Relaxed structures from a DFT study of these cases:
- a Ga vacancy with added H near the interface of amorphous HfO2 on amorphous InGa3Zn2O8
- a Ga vacancy near the interface of amorphous HfO2 on amorphous InGa3Zn2O8

They can include metastable forms and reference structures, such as a clean host or a free molecule. Learned potentials proposed many of the starting structures, and made any amorphous part.

A periodic cell (Ga29HHf40In10O160Zn20, charge +4), relaxed in HSE06:
260
Lattice="11 0 0 0 11 0 0 0 25.96" pbc="T T T"
O 8.107 1.227 0.012
Ga 0.81 4.912 0.218
O 0.582 1.325 0.375
Ga 1.759 9.314 0.494
O 4.14 0.039 0.7
O 0.719 7.834 0.651
Zn 4.602 1.948 0.795
O 4.428 5.806 0.757
O 10.14 5.809 0.93
O 3.406 8.534 0.976
In 9.66 2.456 1.08
O 7.675 9.826 1.368
Zn 7.218 0.739 1.73
O 1.698 5.553 1.745
O 7.162 6.005 1.681
Zn 6.86 8.021 1.812
In 9.764 9.901 1.768
O 0.921 10.292 1.862
Ga 1.346 1.32 2.105
O 3.067 2.127 2.122
Zn 5.623 4.716 2.089
O 5.92 2.691 2.241
Ga 4.285 9.931 2.24
Ga 0.281 6.856 2.297
O 9.535 7.882 2.343
O 9.258 0.847 2.433
O 0.444 3.019 2.391
O 8.689 3.671 2.49
Ga 8.846 5.516 2.49
In 3.301 6.847 2.476
Zn 2.499 3.929 2.593
O 5.059 8.152 2.899
O 5.71 0.093 2.986
O 4.116 4.967 3.337
O 1.517 7.858 3.272
Zn 4.586 1.815 3.41
O 10.487 5.679 3.571
O 3.124 10.252 3.63
Zn 7.437 2.855 3.662
Ga 1.291 9.672 3.67
O 1.01 0.799 3.943
Ga 0.137 4.017 3.935
O 8.051 6.213 4.123
O 10.292 9.759 4.182
In 9.955 0.915 4.443
In 9.048 8.012 4.385
O 7.116 8.928 4.414
Ga 6.719 10.704 4.457
O 1.87 4.14 4.579
Ga 5.454 7.934 4.692
O 7.843 1.172 4.771
O 6.45 3.842 4.949
O 3.397 6.901 4.883
O 10.183 2.96 5.127
Ga 3.373 5.06 5.086
O 4.172 1.748 5.224
In 2.449 0.686 5.454
Ga 7.224 5.353 5.474
O 1.546 9.585 5.683
O 6.034 6.687 5.89
Ga 2.663 8.15 5.978
O 4.454 8.837 6.118
Zn 5.254 2.982 6.199
O 6.351 10.836 6.262
O 9.71 7.941 6.373
Zn 10.713 9.611 6.417
O 9.617 0.266 6.609
O 3.997 4.484 6.728
Ga 7.795 0.891 6.822
Ga 10.854 2.84 6.815
O 1.169 1.517 6.939
O 8.336 5.148 6.985
Ga 4.876 10.336 7.144
O 3.308 0.154 7.408
O 6.681 2.298 7.417
Ga 8.882 6.812 7.493
O 1.969 7.458 7.549
Zn 5.568 7.615 7.488
O 0.896 4.005 7.736
Zn 1.085 5.809 7.926
O 9.505 2.437 8.04
Zn 2.309 2.649 8.056
O 7.463 7.586 8.354
In 7.864 3.755 8.527
Ga 9.903 0.66 8.63
Ga 4.24 4.892 8.557
O 5.64 9.545 8.583
O 8.082 0.021 8.651
O 0.266 10.172 8.663
O 10.24 6.412 8.754
Ga 2.136 10.705 8.753
O 4.476 6.876 8.88
O 3.953 3.018 8.997
O 6.076 4.846 8.982
Zn 5.756 1.923 9.095
Ga 7.509 9.32 9.062
Ga 2.724 7.546 9.288
O 2.501 5.52 9.47
O 9.88 5.328 9.584
O 3.131 9.368 9.619
O 1.876 1.176 9.808
H 0.193 3.441 10.028
O 7.316 2.531 10.144
In 6.32 6.587 10.115
Ga 10.851 9.056 10.137
O 5.001 0.657 10.282
O 9.054 8.973 10.29
O 1.128 7.748 10.373
Ga 4.859 9.812 10.416
O 9.972 1.01 10.501
O 6.573 8.68 10.627
O 8.033 5.368 10.842
O 9.35 5.833 10.793
In 3.54 1.962 10.884
O 0.515 3.558 10.93
Ga 8.189 1.205 11.027
Ga 1.92 4.804 11.066
Zn 0.864 0.58 11.422
O 3.392 3.887 11.701
O 5.148 6.499 11.803
Ga 7.978 9.078 11.83
O 0.342 9.677 11.864
O 4.687 9.499 12.201
O 7.639 10.847 12.21
Ga 1.115 7.907 12.302
Zn 7.663 4.103 12.44
O 1.543 6.021 12.353
O 2.681 0.974 12.467
O 8.301 2.188 12.635
In 10.322 2.763 12.613
Ga 4.615 4.966 12.557
Zn 5.656 8.018 13.014
O 5.94 3.885 13.154
O 7.647 7.949 13.159
O 0.198 1.059 13.286
O 10.604 7.454 13.383
Zn 3.415 10.21 13.367
O 9.366 4.453 13.462
O 2.426 8.383 13.526
O 1.003 3.598 13.626
Zn 10.583 10.147 13.61
Hf 0.176 5.483 13.813
Hf 7.498 0.831 14.178
Hf 2.042 1.847 14.231
O 4.107 5.382 14.308
Zn 8.943 7.479 14.532
O 9.01 10.644 14.729
Hf 3.197 7.112 14.833
O 5.001 7.991 14.856
O 3.293 0.303 14.955
O 5.892 1.952 15.02
Hf 5.221 3.848 15.21
O 1.519 5.929 15.229
O 6.277 10.503 15.239
O 8.786 2.11 15.27
O 0.539 10.229 15.281
O 3.231 2.995 15.461
O 9.923 5.78 15.502
O 6.999 4.915 15.612
Hf 8.805 4.097 15.765
O 0.894 1.746 15.895
Hf 10.154 0.747 16.092
O 8.008 7.861 16.164
Hf 4.812 0.585 16.293
Hf 6.196 8.747 16.354
O 2.634 7.866 16.612
Hf 1.058 9.222 16.833
O 10.879 3.883 16.911
O 10.686 7.759 16.943
Hf 0.44 5.878 16.982
Hf 1.943 2.933 17.228
O 5.258 4.016 17.216
O 4.744 9.801 17.346
O 5.441 7.211 17.563
O 10.274 10.234 17.581
O 8.383 4.237 17.676
O 6.081 1.205 17.762
Hf 6.698 5.549 17.835
O 9.598 1.678 17.864
O 3.561 1.791 17.857
O 2.054 4.862 17.918
Hf 8.943 8.404 17.942
O 7.33 9.628 18.034
O 2.279 10.194 17.963
Hf 3.662 8.165 18.46
O 1.108 1.805 18.679
O 8.113 6.761 18.76
Hf 5.298 2.812 18.905
Hf 10.063 3.553 18.881
O 10.693 5.696 18.88
O 1.643 7.723 19.068
Hf 10.191 0.408 19.322
Hf 6.575 0.074 19.42
Hf 2.746 0.528 19.413
O 6.075 4.737 19.513
O 3.757 6.416 19.587
O 10.026 8.364 19.658
O 6.99 2.122 19.928
Hf 1.729 5.715 19.877
O 3.665 9.474 20.02
O 4.7 0.987 20.053
O 8.839 4.419 20.192
O 0.886 10.688 20.165
O 8.48 10.8 20.172
O 0.739 3.942 20.278
O 9.96 2.056 20.471
O 4.148 3.439 20.462
Hf 9.392 6.39 20.476
Hf 0.783 8.744 20.687
O 6.25 9.854 21.075
O 2.364 1.612 21.204
Hf 4.654 5.34 21.178
O 0.332 6.727 21.295
Hf 7.592 3.355 21.408
O 8.103 7.674 21.403
Hf 0.599 2.407 21.573
O 2.603 5.621 21.702
Hf 4.431 9.082 21.892
Hf 8.158 9.624 21.904
O 6.519 4.922 22.043
O 5.284 7.205 21.976
O 10.298 9.571 21.981
Hf 4.192 2.05 22.085
O 2.299 8.423 22.068
O 8.998 5.543 22.395
O 6.191 2.185 22.577
O 4.197 10.996 22.563
O 4.146 4.011 22.915
O 8.653 2.821 23.035
Hf 7.181 6.671 22.953
Hf 1.616 6.764 23.086
O 0.447 3.555 23.167
O 0.415 1.007 23.259
O 7.212 8.705 23.535
O 8.682 10.762 23.577
Hf 10.714 10.212 23.827
O 0.269 8.208 23.902
Hf 9.594 4.424 23.961
O 4.221 8.93 24.034
O 3.147 1.742 24.1
O 3.082 6.389 24.393
Hf 7.072 2.2 24.455
O 0.279 5.806 24.512
O 5.75 6.002 24.501
Hf 3.865 10.855 24.576
O 6.014 0.3 24.75
Hf 1.233 2.248 24.699
O 8.517 6.469 24.65
Hf 4.093 4.541 24.794
O 1.828 10.272 24.906
O 8.013 3.886 25.189
Hf 7.463 9.956 25.173
O 5.4 3.069 25.391
Hf 10.181 7.377 25.391
Hf 4.575 7.493 25.413
O 2.295 3.886 25.524
O 10.655 3.509 25.561
O 9.635 9.421 25.557
Zn 7.187 5.512 25.798
O 6.242 8.402 25.931

A periodic cell (Ga29HHf40In10O160Zn20, charge +2, net moment 2 μB), relaxed in HSE06:
260
Lattice="11 0 0 0 11 0 0 0 25.96" pbc="T T T"
O 6.378 8.392 0.018
Ga 0.918 4.837 0.231
O 0.733 1.349 0.38
Ga 1.934 9.368 0.619
O 4.476 0.006 0.688
O 4.636 5.757 0.719
O 3.579 8.481 0.932
Zn 4.944 1.913 0.974
O 10.41 5.88 0.984
O 0.501 8.213 0.956
In 9.826 2.466 1.096
O 7.883 9.951 1.283
O 1.964 5.624 1.641
Zn 7.477 0.838 1.742
O 7.33 5.863 1.707
Zn 7.198 8.003 1.781
In 9.932 9.795 1.872
Zn 5.864 4.584 2.023
O 1.259 10.437 2.007
Ga 1.569 1.359 2.082
O 3.313 2.096 2.131
Ga 4.707 9.857 2.149
O 6.362 2.675 2.26
O 0.763 3.151 2.28
Ga 0.694 6.87 2.321
O 9.096 7.79 2.419
O 9.525 0.879 2.453
Zn 2.724 3.925 2.531
In 3.667 6.822 2.452
Ga 9.026 5.717 2.579
O 9.144 3.8 2.673
O 5.414 8.155 2.886
O 6.029 0.112 2.994
O 4.353 4.885 3.249
O 1.951 7.953 3.177
O 3.611 10.383 3.541
Zn 4.445 1.275 3.642
O 10.762 5.895 3.586
Zn 7.7 2.99 3.728
Ga 1.827 9.815 3.735
Ga 0.18 4.112 3.77
O 1.337 0.939 4.025
O 10.344 9.718 4.037
O 8.308 6.092 4.369
In 10.24 0.843 4.504
O 1.982 4.189 4.589
In 9.106 8.033 4.55
Ga 6.916 10.805 4.575
O 3.797 6.827 4.765
Ga 5.649 7.918 4.753
O 7.222 9.034 4.798
O 8.167 1.187 4.887
O 4.089 2.581 5.016
Ga 3.691 4.9 5.007
O 10.476 3.004 5.053
O 7.035 3.63 5.45
O 1.78 9.354 5.538
In 2.168 2.041 5.584
Ga 7.516 5.364 5.825
O 5.916 0.619 5.893
O 6.177 6.612 5.94
Ga 2.926 8.007 5.863
O 4.667 8.87 6.192
Zn 5.329 3.096 6.387
O 10.882 0.461 6.531
O 9.857 7.969 6.463
Zn 0.072 9.452 6.463
Ga 7.624 1.63 6.684
Ga 10.568 3.515 6.81
Ga 4.686 10.633 6.838
O 3.057 0.518 6.941
O 4.022 4.613 6.865
O 1.356 3.028 7.224
O 10.94 5.236 7.26
O 2.248 7.137 7.295
Zn 1.867 5.189 7.404
O 8.263 0.029 7.543
O 8.307 5.466 7.526
Zn 5.856 7.62 7.523
O 9.208 2.564 7.604
Ga 9.784 6.624 7.69
O 6.55 2.576 7.88
Ga 9.905 0.761 8.065
Ga 2.128 10.664 8.296
O 0.528 9.782 8.437
O 5.526 10.732 8.472
O 7.24 8.245 8.703
Zn 2.229 2.579 8.834
Ga 4.452 4.831 8.826
O 3.336 9.349 8.831
Ga 7.254 10.064 8.792
O 4.743 6.872 8.918
Ga 3.014 7.429 8.957
In 7.886 4.021 9.077
Zn 5.476 1.588 9.162
O 4.096 2.98 9.272
O 2.635 5.348 9.26
O 10.244 7.334 9.335
O 6.105 4.918 9.578
O 2.257 0.785 9.719
O 10.185 0.901 9.82
Ga 0.443 8.64 9.834
O 7.649 0.03 10.292
In 6.553 6.969 10.321
O 1.906 7.648 10.381
Ga 4.085 10.053 10.389
O 1.514 3.148 10.593
O 8.36 2.962 10.762
O 8.291 5.671 10.777
O 4.872 0.794 10.909
Zn 0.752 1.315 10.902
Ga 1.938 4.908 10.959
O 5.615 9.147 10.979
Ga 8.864 1.259 11.193
In 9.854 6.824 11.348
In 3.522 2.413 11.355
O 8.33 8.428 11.543
O 0.137 8.795 11.706
Ga 6.412 10.787 11.666
O 3.563 4.456 11.777
O 2.96 9.723 11.821
O 0.637 5.789 11.936
Zn 7.871 4.179 12.229
O 6.015 6.698 12.288
Ga 1.997 8.22 12.28
O 10.497 0.953 12.401
O 8.358 9.365 12.434
O 7.534 1.003 12.632
Ga 4.861 5.349 12.726
O 2.448 1.337 12.752
O 3.405 7.072 12.82
Zn 5.245 8.377 12.946
Zn 10.308 10.089 12.941
O 6.118 3.965 13.07
O 5.487 10.445 13.296
Zn 3.537 10.791 13.306
O 0.865 3.466 13.491
O 9.833 7.055 13.522
O 9.179 4.441 13.714
Hf 0.118 5.189 13.848
H 10.424 7.737 13.868
Hf 0.901 1.637 14.036
O 1.624 8.26 14.227
Hf 6.65 0.765 14.456
O 4.37 5.234 14.591
Zn 8.428 6.478 14.844
Hf 3.291 6.945 14.848
O 0.073 10.6 14.812
O 4.873 1.902 14.944
O 5.036 8.07 14.943
O 10.161 2.077 15.143
Hf 5.739 3.786 15.115
O 2.869 10.481 15.063
O 8.099 10.636 15.148
O 7.437 2.487 15.243
O 1.606 5.662 15.191
O 2.086 1.957 15.727
O 7.252 5.114 15.679
O 10.063 5.559 15.712
Hf 9.015 3.714 15.752
O 5.533 10.555 15.894
Hf 1.396 9.381 16.024
Hf 9.571 0.428 16.077
O 7.964 7.825 16.102
Hf 3.856 0.718 16.335
Hf 6.18 8.657 16.569
O 2.722 7.799 16.666
O 10.958 7.864 16.663
O 10.947 3.743 17.029
Hf 0.618 5.976 16.98
O 5.452 3.859 17.157
Hf 1.744 2.932 17.419
O 10.449 10.172 17.419
O 5.448 6.946 17.472
O 2.495 10.46 17.54
O 5.633 0.879 17.594
O 8.416 4.056 17.675
Hf 9.19 8.311 17.73
O 9.338 1.548 17.788
Hf 6.824 5.413 17.829
O 2.167 4.856 17.946
O 7.666 9.67 17.864
O 3.418 1.956 18.052
O 5.158 9.312 18.304
Hf 3.717 7.873 18.5
O 0.871 1.623 18.625
O 8.241 6.713 18.632
O 10.732 5.615 18.841
Hf 5.268 2.71 18.856
Hf 9.981 3.453 18.873
O 1.69 7.461 19.054
Hf 10.106 0.266 19.18
Hf 6.435 10.759 19.268
Hf 2.669 0.37 19.409
O 6.183 4.546 19.548
O 10.145 8.315 19.54
O 6.924 1.927 19.733
O 3.852 6.247 19.659
Hf 1.757 5.549 19.921
O 4.619 0.824 20.018
O 3.196 9.359 20.066
O 0.812 10.607 20.101
O 8.415 10.676 20.128
O 0.761 3.771 20.209
O 8.883 4.401 20.26
O 9.875 1.929 20.404
Hf 9.467 6.399 20.414
O 4.212 3.352 20.477
Hf 0.977 8.646 20.577
O 6.186 9.719 21.029
O 2.336 1.546 21.15
Hf 7.524 3.216 21.229
Hf 4.744 5.237 21.25
O 0.417 6.666 21.27
O 8.079 7.625 21.281
Hf 0.531 2.237 21.519
O 2.655 5.498 21.744
Hf 8.175 9.562 21.826
Hf 4.388 9.004 21.889
Hf 4.202 1.951 22.041
O 6.647 4.861 22.035
O 5.298 7.139 21.988
O 10.341 9.369 21.963
O 2.341 8.334 22.152
O 9.156 5.68 22.434
O 6.218 2.108 22.489
O 4.206 10.923 22.541
O 8.691 2.821 22.876
O 4.258 3.941 22.939
Hf 7.291 6.639 22.93
O 0.493 3.448 23.092
Hf 1.692 6.676 23.107
O 0.486 0.903 23.252
O 7.28 8.653 23.5
O 8.754 10.726 23.479
Hf 10.74 10.103 23.749
Hf 9.694 4.364 23.836
O 0.476 8.177 24.028
O 4.368 8.913 24.009
O 3.234 1.696 24.053
Hf 7.18 2.197 24.378
O 3.192 6.343 24.409
O 0.369 5.758 24.519
O 5.879 5.969 24.467
Hf 4.02 10.847 24.591
O 6.183 0.302 24.663
Hf 1.328 2.188 24.655
O 8.601 6.571 24.706
Hf 4.21 4.485 24.815
O 8.09 3.938 25.023
O 2.057 10.281 25.019
Hf 7.595 9.925 25.132
O 5.522 3.019 25.415
Hf 10.289 7.342 25.419
Hf 4.733 7.461 25.357
O 10.725 3.499 25.515
O 2.389 3.83 25.498
O 9.681 9.378 25.455
Zn 7.322 5.516 25.795
O 8.28 1.361 25.915

A periodic cell (Ga30Hf40In10O160Zn20), relaxed in r2SCAN:
260
Lattice="11 0 0 0 11 0 0 0 25.96" pbc="T T T"
Ga 0.867 4.853 0.203
O 0.652 1.341 0.34
Ga 1.873 9.357 0.556
O 4.376 0.01 0.665
O 4.574 5.768 0.69
O 0.599 8.053 0.794
O 3.53 8.487 0.905
Zn 4.822 1.916 0.972
O 10.3 5.85 0.958
In 9.718 2.495 1.078
O 7.726 10.004 1.306
O 1.887 5.576 1.635
Zn 7.329 0.891 1.741
O 7.248 5.914 1.676
Zn 7.14 8.027 1.783
In 9.826 9.872 1.817
O 1.079 10.391 1.917
Zn 5.803 4.599 1.994
Ga 1.438 1.342 2.071
O 3.192 2.072 2.123
Ga 4.604 9.826 2.116
O 6.269 2.659 2.162
O 0.612 3.105 2.284
Ga 0.572 6.823 2.267
O 9.102 7.854 2.322
In 3.562 6.841 2.415
O 9.394 0.904 2.454
Ga 8.931 5.657 2.537
O 8.926 3.765 2.608
Zn 2.673 3.901 2.56
O 5.364 8.155 2.856
O 5.854 0.116 3.026
O 4.322 4.921 3.236
O 1.777 7.906 3.159
O 3.407 10.27 3.45
O 10.622 5.866 3.554
Zn 4.171 1.121 3.672
Zn 7.527 2.973 3.705
Ga 1.58 9.738 3.7
Ga 0.204 4.125 3.804
O 1.22 0.859 4.002
O 10.36 9.727 4.004
O 8.181 6.145 4.28
O 1.947 4.379 4.422
In 10.129 0.879 4.496
In 9.123 8.02 4.482
Ga 6.806 10.745 4.545
O 3.734 6.986 4.713
Ga 5.602 7.898 4.743
O 7.2 8.983 4.728
O 8.056 1.135 4.91
O 10.388 3.03 5.028
Ga 3.587 5.077 4.952
O 3.839 2.212 5.161
O 6.703 3.697 5.259
O 1.734 9.393 5.544
Ga 7.403 5.314 5.705
In 2.025 1.504 5.852
O 6.072 6.555 5.911
Ga 2.926 8.104 5.944
O 5.932 0.39 6.03
O 4.685 8.819 6.325
Zn 5.072 3.095 6.368
O 9.876 7.96 6.418
O 10.933 0.441 6.536
Zn 0.099 9.426 6.581
Ga 7.477 1.383 6.745
O 3.82 4.646 6.699
Ga 10.543 3.529 6.792
Ga 4.788 10.508 7.141
O 3.096 0.257 7.225
O 1.256 2.868 7.245
O 0.064 5.236 7.196
O 8.349 5.323 7.331
Zn 2.02 5.18 7.391
O 2.26 7.222 7.384
O 9.155 2.49 7.472
Ga 9.77 6.53 7.53
Zn 5.805 7.428 7.56
O 6.385 2.513 7.707
O 8.326 10.944 7.688
Ga 9.937 0.823 8.084
O 7.316 8.032 8.59
O 0.545 9.678 8.559
Ga 2.201 10.509 8.644
O 5.724 10.63 8.739
Zn 2.04 2.652 8.927
In 7.843 3.71 8.868
Ga 7.441 9.825 8.964
O 4.76 6.773 9.068
Ga 3.014 7.368 9.073
O 3.469 9.261 9.136
O 4.054 2.872 9.218
O 2.66 5.379 9.338
O 10.105 7.199 9.3
Zn 5.738 1.613 9.499
Ga 4.48 4.689 9.474
O 6.303 4.857 9.729
O 10.27 1.155 9.823
O 2.067 0.842 9.852
O 9.517 4.213 10.043
Ga 0.235 8.527 9.954
O 7.533 2.07 10.142
In 6.538 6.957 10.359
O 1.744 7.549 10.446
Ga 4.579 9.95 10.509
O 8.424 10.213 10.491
Ga 9.73 5.948 10.605
O 1.522 3.345 10.691
O 6.132 9.011 10.905
O 4.755 0.721 11.007
Ga 8.747 1.02 11.03
Zn 0.677 0.39 11.131
Ga 2.055 5.171 11.146
In 3.314 2.185 11.254
O 3.83 4.327 11.443
O 8.211 6.354 11.489
In 10.623 3.314 11.636
O 0.216 5.507 11.605
O 0.452 9.424 11.628
O 3.542 9.201 12.002
O 5.403 6.717 12.137
Ga 7.337 9.908 12.087
Ga 1.987 8.202 12.28
O 10.489 1.36 12.361
O 7.772 0.699 12.623
Zn 7.829 4.828 12.585
O 2.342 1.044 12.708
Ga 4.88 5.105 12.715
O 2.339 6.33 12.773
O 6.269 3.949 13.052
Zn 5.206 8.376 13.075
O 8.401 8.903 13.16
O 5.73 10.263 13.209
Zn 10.269 9.393 13.269
Zn 3.728 10.721 13.279
O 1.025 3.591 13.391
O 9.482 4.36 13.417
O 10.561 7.424 13.539
Hf 0.262 5.582 13.773
Hf 0.992 1.752 14.082
O 2.03 8.37 14.205
Hf 6.706 0.676 14.413
O 4.327 5.067 14.493
Zn 8.831 7.485 14.455
Hf 3.264 6.817 14.847
O 0.135 10.622 14.823
O 4.969 1.851 14.886
O 5.002 7.863 14.931
O 2.959 10.609 15.039
O 10.266 2.195 15.134
O 7.55 2.486 15.132
Hf 5.847 3.737 15.139
O 1.652 5.621 15.312
O 8.117 10.686 15.36
O 10.089 5.685 15.538
O 7.293 5.097 15.583
O 2.193 2.091 15.683
Hf 9.067 3.886 15.65
O 5.545 10.48 15.739
Hf 1.55 9.444 15.949
Hf 9.639 0.55 16.079
O 7.967 7.815 16.093
Hf 4.058 0.713 16.365
Hf 6.176 8.747 16.524
O 2.748 7.748 16.637
O 10.98 7.968 16.634
O 10.968 3.86 16.995
Hf 0.578 6.059 16.977
O 5.433 3.92 17.103
Hf 1.787 3.018 17.384
O 5.45 7.038 17.498
O 10.321 10.246 17.477
O 2.493 10.48 17.514
O 8.456 4.133 17.591
O 5.738 1.088 17.69
Hf 6.852 5.507 17.731
Hf 9.178 8.387 17.715
O 9.345 1.642 17.81
O 7.569 9.62 17.928
O 3.43 1.993 18.047
O 2.174 4.928 17.963
O 5.055 9.47 18.206
Hf 3.708 7.948 18.469
O 0.869 1.716 18.582
O 8.248 6.756 18.613
Hf 5.292 2.784 18.831
Hf 9.98 3.504 18.821
O 10.72 5.681 18.827
O 1.666 7.538 19.028
Hf 10.071 0.332 19.205
Hf 6.397 10.862 19.226
Hf 2.66 0.444 19.387
O 6.147 4.685 19.455
O 10.124 8.362 19.535
O 3.834 6.35 19.669
O 6.924 2.017 19.805
Hf 1.744 5.621 19.906
O 4.585 0.883 20.068
O 3.177 9.418 20.064
O 0.803 10.672 20.068
O 8.374 10.748 20.117
O 0.742 3.851 20.207
O 8.851 4.447 20.196
O 9.842 2.011 20.424
Hf 9.441 6.438 20.384
O 4.19 3.412 20.453
Hf 0.953 8.712 20.557
O 6.146 9.758 21.013
O 2.304 1.606 21.135
Hf 4.74 5.276 21.195
Hf 7.581 3.245 21.258
O 0.385 6.722 21.254
O 8.06 7.67 21.268
Hf 0.509 2.328 21.512
O 2.635 5.548 21.731
Hf 8.123 9.609 21.805
Hf 4.359 9.041 21.861
O 10.299 9.474 21.92
Hf 4.189 1.987 22.003
O 6.632 4.884 21.997
O 5.291 7.176 21.986
O 2.296 8.383 22.155
O 9.126 5.675 22.39
O 6.2 2.136 22.499
O 4.159 10.952 22.524
O 8.681 2.836 22.928
O 4.236 3.976 22.912
Hf 7.259 6.668 22.899
O 0.456 3.517 23.096
Hf 1.639 6.71 23.079
O 0.439 0.946 23.217
O 7.273 8.674 23.504
O 8.703 10.76 23.485
Hf 10.685 10.155 23.734
Hf 9.63 4.421 23.872
O 0.33 8.193 23.944
O 3.178 1.723 24.036
O 4.33 8.935 23.993
Hf 7.116 2.207 24.385
O 5.837 5.975 24.435
O 3.137 6.373 24.388
O 0.327 5.791 24.518
O 6.098 0.311 24.643
Hf 1.27 2.209 24.637
Hf 3.946 10.871 24.563
O 8.56 6.495 24.665
Hf 4.153 4.497 24.789
O 1.969 10.274 24.95
O 8.043 3.917 25.09
Hf 7.528 9.977 25.142
Hf 4.698 7.472 25.324
O 5.446 3.02 25.4
Hf 10.218 7.371 25.398
O 10.675 3.508 25.503
O 2.339 3.842 25.473
O 9.636 9.421 25.511
Zn 7.239 5.517 25.781
O 8.216 1.293 25.878
O 6.353 8.388 25.945
